Relaxed structures from a DFT study of a free-standing (100) film of 6 cation layers cut from monoclinic (P21/c) HfO2; with 2 × (O replaced by 2 F) on each face per 27 Å² cell

They can include metastable forms, forms that only their symmetry keeps from distorting, and reference structures, such as a clean host or a free molecule. Many lattices were held, and may come from another functional. Learned potentials proposed many of the starting structures, and made any amorphous part.

A film (8 F, 12 Hf and 20 O atoms), relaxed in r2SCAN+rVV10:
40
Lattice="5.1829 0 0 0 5.2489 0 0 0 29.1" pbc="T T F"
F 4.206 0.888 6.998
F 3.56 3.513 6.998
F 1.519 1.271 7.304
F 1.065 3.896 7.304
Hf 5.062 2.417 8.141
Hf 2.704 5.042 8.141
O 3.611 1.327 9.299
O 4.156 3.952 9.299
O 0.956 1.904 9.744
O 1.627 4.528 9.744
Hf 5.04 0.243 10.65
Hf 2.726 2.867 10.65
O 4.163 1.855 11.737
O 3.603 4.479 11.738
O 0.99 0.368 12.318
O 1.592 2.993 12.317
Hf 0.171 2.013 13.402
Hf 2.412 4.637 13.402
O 3.863 0.633 14.322
O 3.903 3.258 14.322
O 1.312 0.818 14.778
O 1.271 3.442 14.778
Hf 2.763 2.063 15.698
Hf 5.003 4.688 15.698
O 4.185 1.083 16.782
O 3.582 3.708 16.783
O 1.572 2.221 17.363
O 1.011 4.845 17.363
Hf 0.134 1.209 18.451
Hf 2.449 3.833 18.45
O 3.547 2.172 19.356
O 4.218 4.797 19.356
O 1.564 0.124 19.801
O 1.019 2.749 19.801
Hf 2.47 1.659 20.959
Hf 0.113 4.283 20.959
F 3.656 0.18 21.796
F 4.11 2.805 21.796
F 0.968 0.564 22.102
F 1.615 3.188 22.102
